Relaxed structures: P4/mmm TiAl(001) on Pnma Rb2ZnCl4(001)

16 cells of TiAl(001) on 2 of Rb2ZnCl4(001), with [1-40] along [1-10]; the film is strained by +3.7% and +0.2% in the plane and −2.1% along its normal. The learned potential PET-MAD placed the film on the substrate, for up to three pairs of terminations. DFT then relaxed up to 6 Å on each side of the interface, with the rest of the substrate held and the rest of the film rigid, and the same atoms of each slab alone.

The interface (48 Al, 48 Cl, 24 Rb, 48 Ti and 12 Zn atoms), relaxed in r2SCAN+rVV10:
180
Lattice="7.1018 9.216 0 -7.1018 9.216 0 0 0 43.2" pbc="T T F"
Rb -1.754 4.99 7.072
Rb -1.754 14.206 7.072
Cl -0.044 7.68 7.238
Cl -0.044 16.896 7.238
Cl -3.496 7.662 7.26
Cl 3.606 7.662 7.26
Cl -1.785 11.107 7.891
Cl 5.316 11.107 7.891
Cl 1.755 4.457 7.973
Cl 1.755 13.673 7.973
Zn 1.772 6.722 8.139
Zn 1.772 15.938 8.139
Rb -5.323 10.315 8.252
Rb 1.779 10.315 8.252
Zn -1.779 2.568 10.046
Zn -1.779 11.784 10.046
Rb -1.769 8.078 10.229
Rb 5.333 8.078 10.229
Cl -1.788 4.805 10.324
Cl -5.34 7.486 10.303
Cl 1.761 7.486 10.303
Cl -1.788 14.021 10.324
Cl 0.016 1.645 11.061
Cl -3.571 10.85 11.06
Cl 0.016 10.86 11.061
Cl 3.531 10.85 11.06
Rb 1.778 4.444 11.358
Rb 1.778 13.66 11.358
Rb -5.326 9.06 13.225
Rb 1.776 9.06 13.225
Cl -3.589 6.257 13.486
Cl 0.038 6.257 13.486
Cl 3.513 6.257 13.486
Cl 0.038 15.473 13.486
Cl 1.775 2.929 14.309
Cl -1.775 9.392 14.348
Cl 5.326 9.392 14.348
Cl 1.776 12.145 14.309
Rb -1.776 3.449 14.412
Rb -1.775 12.665 14.412
Zn -1.775 7.151 14.477
Zn 5.326 7.151 14.477
Zn -5.326 11.281 16.41
Zn 1.775 11.281 16.41
Rb 1.775 5.767 16.475
Cl -5.326 9.04 16.539
Cl 1.776 9.04 16.539
Rb 1.776 14.983 16.475
Cl -1.775 6.287 16.578
Cl -1.775 15.503 16.578
Cl -0.038 2.959 17.401
Cl -3.513 12.175 17.401
Cl -0.038 12.175 17.401
Cl 3.589 12.175 17.401
Rb -1.776 9.372 17.663
Rb 5.326 9.372 17.663
Rb -1.782 14.067 19.467
Rb -1.823 4.881 19.561
Cl -3.574 7.674 19.691
Cl -0.127 7.663 19.706
Cl 3.467 7.992 19.766
Rb -5.153 10.514 19.932
Cl -0.09 17.045 19.935
Cl 1.808 4.684 19.967
Rb 1.352 10.559 20.065
Cl 1.719 13.823 20.154
Zn 1.752 6.826 20.695
Zn 1.735 16.025 20.798
Cl -1.837 11.055 20.869
Cl -1.142 2.137 21.161
Cl -2.227 14.643 22.424
Cl 1.576 7.332 22.834
Rb -1.784 8.291 22.754
Rb 4.836 8.498 22.764
Rb 2.411 3.607 22.953
Cl -5.096 7.137 22.965
Rb 0.529 13.314 23.212
Zn -1.158 2.595 23.388
Cl -0.494 4.644 24.067
Cl 3.82 11.604 24.205
Cl 0.27 0.98 24.29
Zn -2.66 14.82 24.8
Cl 0.529 10.186 24.907
Cl -3.426 10.511 24.899
Ti -0.128 4.053 26.514
Ti -5.478 10.889 26.525
Ti 2.154 5.736 26.599
Ti -1.946 6.355 26.627
Ti 0.275 8.072 26.623
Ti -3.666 8.568 26.618
Ti 6.48 9.158 26.56
Ti 2.495 9.722 26.607
Ti -1.486 10.318 26.633
Ti 4.655 11.453 26.587
Ti -3.222 12.649 26.613
Ti 1.175 16.011 26.597
Ti 4.29 7.432 26.723
Ti 0.689 12.055 26.711
Ti 2.885 13.791 26.656
Ti -1.01 14.328 26.764
Al -0.373 1.986 28.426
Al -2.138 4.276 28.442
Al -5.707 8.883 28.446
Al 1.839 3.69 28.454
Al 4.056 5.409 28.545
Al 0.077 6.008 28.462
Al -3.939 6.59 28.504
Al 2.262 7.739 28.512
Al -1.711 8.315 28.516
Al 4.507 9.475 28.503
Al 0.507 10.024 28.546
Al -3.506 10.613 28.51
Al 2.725 11.747 28.5
Al -1.295 12.311 28.55
Al -0.799 16.397 28.526
Al 0.968 14.07 28.563
Ti -0.158 3.99 30.46
Ti 2.052 5.709 30.479
Ti -1.929 6.283 30.474
Ti 4.278 7.454 30.479
Ti 0.285 8.007 30.484
Ti -3.721 8.597 30.485
Ti 6.504 9.191 30.472
Ti 2.512 9.748 30.499
Ti -1.504 10.317 30.502
Ti -5.502 10.903 30.47
Ti 4.737 11.484 30.457
Ti 0.733 12.04 30.498
Ti -3.286 12.62 30.49
Ti 2.966 13.777 30.479
Ti -1.048 14.356 30.495
Ti 1.175 16.098 30.497
Al -0.382 1.972 32.476
Al 1.837 3.7 32.476
Al -2.158 4.276 32.476
Al 4.056 5.428 32.476
Al 0.062 6.004 32.476
Al -3.933 6.58 32.476
Al 2.281 7.732 32.476
Al -1.714 8.308 32.476
Al -5.709 8.884 32.476
Al 4.5 9.46 32.476
Al 0.505 10.036 32.476
Al -3.489 10.612 32.476
Al 2.725 11.764 32.476
Al -1.27 12.34 32.476
Al 0.949 14.068 32.476
Al -0.826 16.372 32.476
Ti -0.16 3.986 34.462
Ti 2.06 5.714 34.462
Ti -1.935 6.29 34.462
Ti 4.279 7.442 34.462
Ti 0.284 8.018 34.462
Ti -3.711 8.594 34.462
Ti 6.498 9.17 34.462
Ti 2.503 9.746 34.462
Ti -1.491 10.322 34.462
Ti -5.486 10.898 34.462
Ti 4.723 11.474 34.462
Ti 0.728 12.05 34.462
Ti -3.267 12.626 34.462
Ti 2.947 13.778 34.462
Ti -1.047 14.354 34.462
Ti 1.172 16.082 34.462
Al -0.381 1.97 36.323
Al 1.838 3.699 36.323
Al -2.157 4.274 36.323
Al 4.057 5.427 36.323
Al 0.062 6.003 36.323
Al -3.932 6.578 36.323
Al 2.282 7.731 36.323
Al -1.713 8.306 36.323
Al -5.708 8.882 36.323
Al 4.501 9.459 36.323
Al 0.506 10.034 36.323
Al -3.488 10.61 36.323
Al 2.726 11.762 36.323
Al -1.269 12.338 36.323
Al 0.95 14.066 36.323
Al -0.825 16.37 36.323

The strained slab of P4/mmm TiAl(001) alone (48 Al and 48 Ti atoms), relaxed in r2SCAN+rVV10:
96
Lattice="7.1018 9.216 0 -7.1018 9.216 0 0 0 23.04" pbc="T T F"
Ti -0.262 4.013 6.618
Ti 1.957 5.741 6.619
Ti -2.038 6.317 6.619
Ti 4.175 7.468 6.619
Ti 0.182 8.044 6.619
Ti -3.812 8.62 6.618
Ti 6.395 9.195 6.618
Ti 2.4 9.771 6.619
Ti -1.593 10.348 6.619
Ti -5.588 10.923 6.618
Ti 4.62 11.5 6.618
Ti 0.625 12.075 6.619
Ti -3.369 12.651 6.619
Ti 2.844 13.804 6.618
Ti -1.15 14.379 6.619
Ti 1.069 16.107 6.618
Al -0.484 1.996 8.508
Al 1.735 3.724 8.508
Al -2.26 4.3 8.508
Al 3.954 5.452 8.509
Al -0.041 6.028 8.508
Al -4.035 6.604 8.508
Al 2.179 7.756 8.509
Al -1.816 8.332 8.509
Al -5.811 8.908 8.508
Al 4.398 9.484 8.508
Al 0.404 10.06 8.509
Al -3.591 10.636 8.508
Al 2.623 11.788 8.508
Al -1.372 12.364 8.509
Al 0.847 14.092 8.508
Al -0.928 16.396 8.508
Ti -0.262 4.012 10.513
Ti 1.957 5.74 10.513
Ti -2.038 6.316 10.514
Ti 4.177 7.468 10.513
Ti 0.181 8.044 10.514
Ti -3.813 8.62 10.514
Ti 6.396 9.196 10.513
Ti 2.401 9.772 10.514
Ti -1.594 10.348 10.514
Ti -5.589 10.924 10.513
Ti 4.621 11.5 10.513
Ti 0.625 12.076 10.514
Ti -3.37 12.652 10.513
Ti 2.845 13.804 10.513
Ti -1.15 14.38 10.514
Ti 1.069 16.108 10.513
Al -0.484 1.996 12.498
Al 1.735 3.724 12.498
Al -2.26 4.3 12.498
Al 3.954 5.452 12.498
Al -0.04 6.028 12.498
Al -4.035 6.604 12.498
Al 2.179 7.756 12.498
Al -1.816 8.332 12.498
Al -5.811 8.908 12.498
Al 4.398 9.484 12.498
Al 0.403 10.06 12.498
Al -3.591 10.636 12.498
Al 2.623 11.788 12.498
Al -1.372 12.364 12.498
Al 0.847 14.092 12.498
Al -0.928 16.396 12.498
Ti -0.262 4.01 14.484
Ti 1.957 5.738 14.484
Ti -2.037 6.314 14.484
Ti 4.177 7.466 14.484
Ti 0.182 8.042 14.484
Ti -3.813 8.618 14.484
Ti 6.396 9.194 14.484
Ti 2.401 9.77 14.484
Ti -1.593 10.346 14.484
Ti -5.588 10.922 14.484
Ti 4.621 11.498 14.484
Ti 0.626 12.074 14.484
Ti -3.369 12.65 14.484
Ti 2.845 13.802 14.484
Ti -1.15 14.378 14.484
Ti 1.07 16.106 14.484
Al -0.483 1.995 16.345
Al 1.736 3.723 16.345
Al -2.259 4.299 16.345
Al 3.955 5.451 16.345
Al -0.04 6.027 16.345
Al -4.034 6.603 16.345
Al 2.18 7.755 16.345
Al -1.815 8.331 16.345
Al -5.81 8.907 16.345
Al 4.399 9.483 16.345
Al 0.404 10.059 16.345
Al -3.591 10.635 16.345
Al 2.623 11.787 16.345
Al -1.371 12.363 16.345
Al 0.848 14.091 16.345
Al -0.927 16.395 16.345

The interface (48 Al, 48 Cl, 24 Rb, 48 Ti and 12 Zn atoms), relaxed in r2SCAN+rVV10:
180
Lattice="7.1018 9.216 0 -7.1018 9.216 0 0 0 43.2" pbc="T T F"
Rb -1.754 4.99 6.937
Rb -1.754 14.206 6.937
Cl -3.496 7.662 7.125
Cl -0.044 7.68 7.103
Cl 3.606 7.662 7.125
Cl -0.044 16.896 7.103
Cl 1.755 4.457 7.838
Cl -1.785 11.107 7.756
Cl 5.316 11.107 7.756
Cl 1.755 13.673 7.838
Zn 1.772 6.722 8.004
Zn 1.772 15.938 8.004
Rb -5.323 10.315 8.117
Rb 1.779 10.315 8.117
Zn -1.779 2.568 9.912
Zn -1.779 11.784 9.912
Rb -1.769 8.078 10.094
Rb 5.333 8.078 10.094
Cl -1.788 4.805 10.189
Cl -5.34 7.486 10.167
Cl 1.761 7.486 10.167
Cl -1.788 14.021 10.189
Cl 0.016 1.645 10.926
Cl -3.571 10.85 10.925
Cl 0.016 10.86 10.926
Cl 3.531 10.85 10.925
Rb 1.778 4.444 11.223
Rb 1.778 13.66 11.223
Rb -5.326 9.06 13.09
Rb 1.776 9.06 13.09
Cl -3.589 6.257 13.351
Cl 0.038 6.257 13.351
Cl 3.513 6.257 13.351
Cl 0.038 15.473 13.351
Cl 1.775 2.929 14.174
Cl -1.775 9.392 14.213
Cl 5.326 9.392 14.213
Cl 1.776 12.145 14.174
Rb -1.776 3.449 14.277
Zn -1.775 7.151 14.342
Zn 5.326 7.151 14.342
Rb -1.775 12.665 14.277
Rb 1.775 5.767 16.34
Zn -5.326 11.281 16.275
Zn 1.775 11.281 16.275
Rb 1.776 14.983 16.34
Cl -1.775 6.287 16.443
Cl -5.326 9.04 16.404
Cl 1.776 9.04 16.404
Cl -1.775 15.503 16.443
Cl -0.038 2.959 17.266
Cl -3.513 12.175 17.266
Cl -0.038 12.175 17.266
Cl 3.589 12.175 17.266
Rb -1.776 9.372 17.527
Rb 5.326 9.372 17.527
Rb -1.748 4.823 19.336
Rb -1.737 14.022 19.403
Cl -0.009 7.659 19.466
Cl -0.006 16.877 19.525
Cl -3.454 7.663 19.61
Cl 3.674 7.706 19.677
Cl 1.823 4.592 20.214
Rb -5.213 10.466 20.237
Cl 1.744 13.783 20.194
Rb 1.78 10.454 20.425
Zn 1.78 6.837 20.528
Zn 1.797 16.018 20.56
Cl -1.356 1.816 20.666
Cl -1.738 10.946 20.809
Cl -2.156 4.993 22.495
Cl -5.357 7.682 22.632
Cl 1.65 7.694 22.603
Zn -1.878 2.781 22.678
Rb 5.407 8.209 22.688
Cl -1.642 14.068 22.68
Rb -1.802 8.138 22.752
Zn -1.728 11.835 22.939
Cl 3.428 10.851 23.326
Rb 2.088 4.701 23.397
Rb 1.751 13.747 23.407
Cl 0.073 10.856 23.933
Cl -3.63 11.046 23.907
Cl -0.152 2.37 24.118
Al -0.56 2.719 26.579
Al -2.383 5.076 26.639
Al -0.151 6.744 26.628
Al -4.134 7.303 26.648
Al 0.277 10.797 26.566
Al -3.683 11.359 26.594
Al -1.034 17.087 26.648
Al 3.859 6.203 26.653
Al 2.082 8.421 26.657
Al -1.931 8.967 26.675
Al -5.911 9.547 26.693
Al 4.285 10.16 26.677
Al 2.537 12.564 26.707
Al -1.474 13.182 26.676
Al 0.726 14.866 26.696
Al 1.65 4.522 26.758
Ti 1.424 2.419 28.404
Ti 2.273 10.492 28.408
Ti -1.696 11.074 28.392
Ti 4.535 12.225 28.426
Ti -0.375 4.744 28.484
Ti 0.07 8.765 28.466
Ti -3.905 9.331 28.473
Ti 6.297 9.914 28.451
Ti 0.516 12.812 28.464
Ti -3.455 13.387 28.501
Ti 1.85 6.487 28.584
Ti -2.138 7.025 28.59
Ti 4.068 8.189 28.552
Ti 2.746 14.547 28.564
Ti -1.258 15.128 28.597
Ti 0.969 16.823 28.576
Al -0.581 2.715 30.517
Al 1.63 4.429 30.528
Al -2.356 5 30.541
Al -0.143 6.758 30.545
Al 2.066 8.514 30.537
Al -1.913 9.082 30.529
Al -5.909 9.655 30.53
Al 4.289 10.229 30.524
Al 0.297 10.791 30.518
Al -3.691 11.36 30.521
Al 2.523 12.496 30.523
Al -1.473 13.068 30.532
Al 3.845 6.174 30.552
Al -4.133 7.346 30.551
Al 6.071 7.934 30.551
Al 0.746 14.801 30.551
Ti 1.411 2.436 32.52
Ti -0.365 4.74 32.52
Ti 1.855 6.468 32.52
Ti -2.14 7.044 32.52
Ti 4.074 8.196 32.52
Ti 0.079 8.772 32.52
Ti -3.916 9.348 32.52
Ti 6.293 9.924 32.52
Ti 2.299 10.5 32.52
Ti -1.696 11.076 32.52
Ti 4.518 12.228 32.52
Ti 0.523 12.804 32.52
Ti -3.472 13.38 32.52
Ti 2.742 14.532 32.52
Ti -1.252 15.108 32.52
Ti 0.967 16.836 32.52
Al -0.587 2.727 34.499
Al 1.633 4.455 34.499
Al -2.362 5.031 34.499
Al 3.852 6.183 34.499
Al -0.143 6.759 34.499
Al -4.137 7.335 34.499
Al 6.071 7.911 34.499
Al 2.077 8.487 34.499
Al -1.918 9.063 34.499
Al -5.913 9.639 34.499
Al 4.296 10.215 34.499
Al 0.301 10.791 34.499
Al -3.693 11.367 34.499
Al 2.521 12.519 34.499
Al -1.474 13.095 34.499
Al 0.745 14.823 34.499
Ti 1.409 2.435 36.368
Ti -0.367 4.739 36.368
Ti 1.853 6.467 36.368
Ti -2.142 7.043 36.368
Ti 4.072 8.195 36.368
Ti 0.077 8.771 36.368
Ti -3.918 9.347 36.368
Ti 6.291 9.923 36.368
Ti 2.296 10.499 36.368
Ti -1.698 11.075 36.368
Ti 4.516 12.227 36.368
Ti 0.521 12.803 36.368
Ti -3.474 13.379 36.368
Ti 2.74 14.531 36.368
Ti -1.254 15.107 36.368
Ti 0.965 16.835 36.368

The strained slab of P4/mmm TiAl(001) alone (48 Al and 48 Ti atoms), relaxed in r2SCAN+rVV10:
96
Lattice="7.1018 9.216 0 -7.1018 9.216 0 0 0 23.04" pbc="T T F"
Al -0.585 2.749 6.627
Al 1.635 4.477 6.627
Al -2.36 5.053 6.627
Al 3.854 6.205 6.627
Al -0.141 6.781 6.627
Al -4.136 7.357 6.627
Al 6.073 7.933 6.627
Al 2.079 8.509 6.627
Al -1.916 9.085 6.627
Al -5.911 9.661 6.627
Al 4.298 10.237 6.627
Al 0.303 10.813 6.627
Al -3.692 11.389 6.627
Al 2.522 12.541 6.627
Al -1.472 13.117 6.627
Al 0.747 14.845 6.627
Ti 1.413 2.461 8.464
Ti -0.363 4.765 8.464
Ti 1.857 6.493 8.464
Ti -2.138 7.069 8.464
Ti 4.076 8.221 8.464
Ti 0.081 8.797 8.464
Ti -3.914 9.373 8.464
Ti 6.295 9.949 8.464
Ti 2.3 10.525 8.464
Ti -1.694 11.101 8.464
Ti 4.52 12.253 8.464
Ti 0.525 12.829 8.464
Ti -3.47 13.405 8.464
Ti 2.744 14.557 8.464
Ti -1.251 15.133 8.464
Ti 0.969 16.861 8.464
Al -0.585 2.749 10.505
Al 1.635 4.477 10.505
Al -2.36 5.053 10.505
Al 3.854 6.205 10.505
Al -0.141 6.781 10.505
Al -4.136 7.357 10.505
Al 6.073 7.933 10.505
Al 2.079 8.509 10.505
Al -1.916 9.085 10.505
Al -5.911 9.661 10.505
Al 4.298 10.237 10.505
Al 0.303 10.813 10.505
Al -3.692 11.389 10.505
Al 2.522 12.541 10.505
Al -1.472 13.117 10.505
Al 0.747 14.845 10.505
Ti 1.413 2.461 12.495
Ti -0.363 4.765 12.495
Ti 1.857 6.493 12.495
Ti -2.138 7.069 12.495
Ti 4.076 8.221 12.495
Ti 0.081 8.797 12.495
Ti -3.914 9.373 12.495
Ti 6.295 9.949 12.495
Ti 2.3 10.525 12.495
Ti -1.694 11.101 12.495
Ti 4.52 12.253 12.495
Ti 0.525 12.829 12.495
Ti -3.47 13.405 12.495
Ti 2.744 14.557 12.495
Ti -1.25 15.133 12.495
Ti 0.969 16.861 12.495
Al -0.585 2.752 14.474
Al 1.635 4.48 14.474
Al -2.36 5.056 14.474
Al 3.854 6.208 14.474
Al -0.141 6.784 14.474
Al -4.135 7.36 14.474
Al 6.074 7.936 14.474
Al 2.079 8.512 14.474
Al -1.916 9.088 14.474
Al -5.911 9.664 14.474
Al 4.298 10.24 14.474
Al 0.303 10.816 14.474
Al -3.691 11.392 14.474
Al 2.523 12.544 14.474
Al -1.472 13.12 14.474
Al 0.747 14.848 14.474
Ti 1.411 2.46 16.344
Ti -0.365 4.764 16.344
Ti 1.855 6.492 16.344
Ti -2.14 7.068 16.344
Ti 4.074 8.22 16.344
Ti 0.079 8.796 16.344
Ti -3.916 9.372 16.344
Ti 6.293 9.948 16.344
Ti 2.298 10.524 16.344
Ti -1.696 11.1 16.344
Ti 4.518 12.252 16.344
Ti 0.523 12.828 16.344
Ti -3.472 13.404 16.344
Ti 2.742 14.556 16.344
Ti -1.252 15.132 16.344
Ti 0.967 16.86 16.344
